Relaxed surfaces of Mg3Bi4Te9 (C2/m)

Miller indices refer to the conventional cell with roughly a = 14.2 Å, b = 4.3 Å, c = 17.0 Å, beta = 100.9°. A slab's termination, or an adsorbate's site, needn't be the most stable one. Unless it was free, the lattice is the bulk crystal's, which may come from another functional.

A (001) slab (4 Bi, 3 Mg and 9 Te atoms), relaxed in r2SCAN+rVV10 with the first 6 atoms held:
16
Lattice="4.3389 0 0 -2.1694 7.1206 0 0 0 28.9254" pbc="T T F"
Mg 0 1.977 11.733
Te 2.169 3.852 12.545
Bi 0 5.889 13.658
Te 0 0.781 14.437
Te 0 4.463 16.435
Bi 2.169 2.398 16.976
Te 2.169 6.254 7.224
Bi 2.169 1.018 8.03
Te 0 3.236 9.14
Mg 2.169 4.994 9.859
Te 2.169 0.031 10.804
Te 0 0.297 18.295
Mg 0 5.47 19.167
Te 2.169 3.548 19.715
Bi 0 1.3 21.005
Te 0 6.519 21.837

A (10-2) slab (12 Bi, 9 Mg and 27 Te atoms), relaxed in r2SCAN+rVV10 with the first 16 atoms held:
48
Lattice="4.3389 0 0 0 30.2124 0 0 0 25.459" pbc="T T F"
Te 0 25.066 11.114
Te 2.169 28.705 11.11
Te 0 20.889 11.445
Bi 2.169 18.778 11.889
Te 0 16.464 12.066
Mg 2.169 14.449 12.407
Te 0 12.301 12.729
Bi 2.169 23.629 12.693
Mg 0 27.407 12.729
Bi 2.169 0.973 12.766
Mg 2.169 10.153 13.052
Te 0 8.138 13.393
Bi 2.169 5.824 13.57
Te 0 3.712 14.014
Te 2.169 26.109 14.349
Te 0 29.748 14.345
Te 2.169 0.637 7.015
Te 0 4.591 7.096
Te 2.169 26.636 7.742
Te 2.169 22.174 7.782
Bi 0 24.626 8.15
Mg 2.169 3.115 8.354
Mg 0 20.553 8.655
Te 2.169 18.212 8.799
Bi 0 29.721 8.764
Bi 0 6.612 9.137
Mg 0 16.273 9.316
Te 2.169 14.15 9.411
Bi 0 11.784 9.713
Te 2.169 9.707 10.084
Te 0 1.912 10.461
Te 2.169 5.152 10.506
Te 2.169 19.45 14.953
Te 0 22.69 14.998
Te 2.169 14.895 15.375
Bi 0 12.818 15.746
Te 2.169 10.452 16.048
Mg 0 8.329 16.143
Bi 0 17.989 16.322
Te 2.169 6.389 16.66
Bi 0 25.093 16.695
Mg 0 4.049 16.803
Mg 2.169 21.487 17.105
Bi 0 30.188 17.309
Te 2.169 2.428 17.677
Te 2.169 28.178 17.717
Te 0 20.01 18.363
Te 2.169 23.964 18.444

A (310) slab (16 Bi, 12 Mg and 36 Te atoms), relaxed in r2SCAN+rVV10 with the first 30 atoms held:
64
Lattice="9.6468 0 0 -2.3249 16.5999 0 0 0 26.1108" pbc="T T F"
Bi 6.161 6.499 10.681
Te 3.504 3.916 10.863
Bi 0.554 3.113 11.005
Te 7.234 1.98 11.088
Te 3.22 7.895 11.115
Mg 4.386 1.132 11.317
Te 1.464 0.205 11.467
Mg 0.301 8.505 11.467
Mg 5.863 15.878 11.618
Te 7.029 9.115 11.82
Te 3.015 15.03 11.847
Bi 0.048 13.897 11.93
Te 6.746 13.094 12.072
Bi 4.089 10.51 12.253
Te 1.1 11.02 12.528
Te 6.222 5.58 13.583
Bi 3.233 6.09 13.858
Te 0.576 3.506 14.039
Bi 7.274 2.703 14.181
Te 4.307 1.57 14.264
Te 0.293 7.485 14.291
Mg 1.459 0.722 14.493
Mg 7.021 8.095 14.644
Te 5.858 16.395 14.644
Mg 2.936 15.468 14.794
Te 4.102 8.705 14.996
Te 0.088 14.62 15.023
Bi 6.768 13.487 15.106
Te 3.818 12.684 15.248
Bi 1.161 10.1 15.429
Te 2.514 6.483 7.046
Bi -0.363 6.806 7.745
Te 6.414 4.413 7.773
Te 0.488 2.435 7.928
Bi 3.562 3.791 7.941
Te 6.193 8.279 7.946
Te 4.301 0.636 8.309
Mg 7.328 1.724 8.287
Mg 3.344 8.793 8.441
Te 0.386 9.489 8.623
Te 5.864 15.599 8.571
Mg -0.898 16.393 8.636
Te -0.009 13.596 8.892
Bi 2.995 14.535 8.937
Bi 7.091 10.725 9.289
Te 4.101 11.424 9.35
Te -0.479 5.967 10.545
Te 7.801 10.633 15.566
Te 3.221 5.176 16.76
Bi 0.231 5.875 16.822
Bi 4.327 2.065 17.174
Te 7.331 3.003 17.219
Mg 8.22 0.207 17.475
Te 1.458 1.001 17.54
Te 6.936 7.111 17.488
Mg 3.978 7.807 17.67
Mg -0.006 14.876 17.824
Te 3.021 15.964 17.802
Te 1.129 8.321 18.165
Bi 3.76 12.809 18.17
Te 6.834 14.165 18.182
Te 0.908 12.186 18.338
Bi 7.685 9.794 18.366
Te 4.808 10.117 19.065

A (20-3) slab (24 Bi, 18 Mg and 54 Te atoms), relaxed in r2SCAN+rVV10 with the first 34 atoms held:
96
Lattice="8.6778 0 0 2.1694 24.5504 0 0 0 28.7851" pbc="T T F"
Te 2.169 19.268 12.005
Te 6.508 19.268 12.005
Te 4.339 5.378 12.588
Te 8.678 5.378 12.588
Mg 4.339 17.198 12.663
Mg 8.678 17.198 12.663
Te 2.169 1.785 13.167
Te 6.508 1.785 13.167
Te 2.169 15.262 13.318
Te 6.508 15.262 13.318
Bi 4.339 8.089 13.831
Bi 8.678 8.089 13.831
Bi 4.339 13.006 13.858
Bi 8.678 13.006 13.858
Te 4.339 22.264 14.155
Te 8.678 22.264 14.155
Mg 2.169 4.352 14.393
Mg 6.508 4.352 14.393
Te 2.169 10.99 14.63
Te 6.508 10.99 14.63
Bi 2.169 20.249 14.927
Bi 6.508 20.249 14.927
Bi 4.339 0.615 14.954
Bi 8.678 0.615 14.954
Te 4.339 17.992 15.467
Te 8.678 17.992 15.467
Te 2.169 6.919 15.618
Te 6.508 6.919 15.618
Mg 2.169 16.056 16.122
Mg 6.508 16.056 16.122
Te 4.339 3.326 16.197
Te 8.678 3.326 16.197
Te 4.339 13.986 16.78
Te 8.678 13.986 16.78
Te 8.684 24.189 7.205
Te 2.174 11.029 7.834
Te 6.509 10.934 7.881
Te 4.351 6.935 8.184
Te 8.668 6.94 8.186
Te 4.343 20.847 8.392
Mg 6.795 22.478 8.418
Mg 10.567 22.477 8.42
Te 8.681 20.352 8.496
Mg 4.292 9.524 9.208
Mg 8.729 9.53 9.214
Bi 6.474 18.273 9.25
Te 4.313 3.033 9.287
Te 8.713 3.033 9.283
Bi 2.205 18.267 9.252
Bi 6.501 13.228 9.617
Bi 2.179 13.264 9.657
Te 8.678 16.289 9.819
Bi 6.514 1.079 9.865
Te 4.342 16.182 9.876
Bi 2.17 6.041 10.096
Bi 6.51 6.062 10.104
Bi 2.174 1.278 10.19
Te 2.138 23.367 11.024
Te 6.547 23.368 11.022
Te 4.344 11.869 11.117
Te 8.673 11.882 11.115
Te 2.17 8.692 11.348
Mg 4.343 21.582 11.251
Te 6.511 8.689 11.437
Mg 8.68 21.476 11.35
Te 6.506 0.014 17.348
Te 2.169 0.011 17.437
Mg 6.506 11.778 17.435
Mg 2.165 11.672 17.534
Te 2.164 21.385 17.668
Te 6.514 21.373 17.67
Te 4.371 9.887 17.761
Te 8.639 9.886 17.763
Bi 2.165 7.425 18.595
Bi 6.506 2.642 18.681
Bi 2.169 2.663 18.689
Bi 6.503 7.625 18.921
Te 2.166 17.072 18.909
Te 6.508 16.966 18.966
Bi 4.33 19.99 19.128
Bi 8.685 20.027 19.168
Te 4.303 5.67 19.503
Te 8.704 5.671 19.498
Bi 4.304 14.987 19.533
Bi 8.712 14.981 19.535
Mg 2.216 23.73 19.577
Mg 6.457 23.724 19.571
Te 6.506 12.902 20.289
Mg 4.619 10.778 20.365
Mg 8.391 10.776 20.367
Te 2.165 12.407 20.393
Te 4.349 1.764 20.6
Te 8.666 1.769 20.601
Te 8.677 22.32 20.904
Te 4.335 22.225 20.951
Te 6.503 9.065 21.58
